Relaxed surfaces of PtGeSe (Pca21)

Miller indices refer to the conventional cell with roughly a = 6.0 Å, b = 6.1 Å, c = 6.0 Å. A slab's termination, or an adsorbate's site, needn't be the most stable one. Unless it was free, the lattice is the bulk crystal's, which may come from another functional.

A (010) slab (8 Ge, 8 Pt and 8 Se atoms), relaxed in r2SCAN:
24
Lattice="6.0255 0 0 0 6.0533 0 0 0 24.7682" pbc="T T F"
Se 2.234 0.698 7.049
Se 5.246 2.328 7.049
Pt 6.003 0.011 7.935
Pt 2.99 3.016 7.935
Ge 0.682 3.732 8.464
Ge 3.695 5.348 8.464
Ge 0.768 0.737 10.117
Ge 3.781 2.29 10.117
Pt 3.02 0.034 10.755
Pt 0.007 2.993 10.755
Se 2.344 3.733 11.508
Se 5.356 5.347 11.508
Se 2.344 0.706 13.26
Se 5.356 2.32 13.26
Pt 3.02 3.061 14.013
Pt 0.007 6.019 14.013
Ge 0.768 3.763 14.652
Ge 3.781 5.317 14.652
Ge 0.682 0.706 16.304
Ge 3.695 2.321 16.304
Pt 6.003 3.037 16.833
Pt 2.99 6.043 16.833
Se 2.234 3.725 17.719
Se 5.246 5.355 17.719
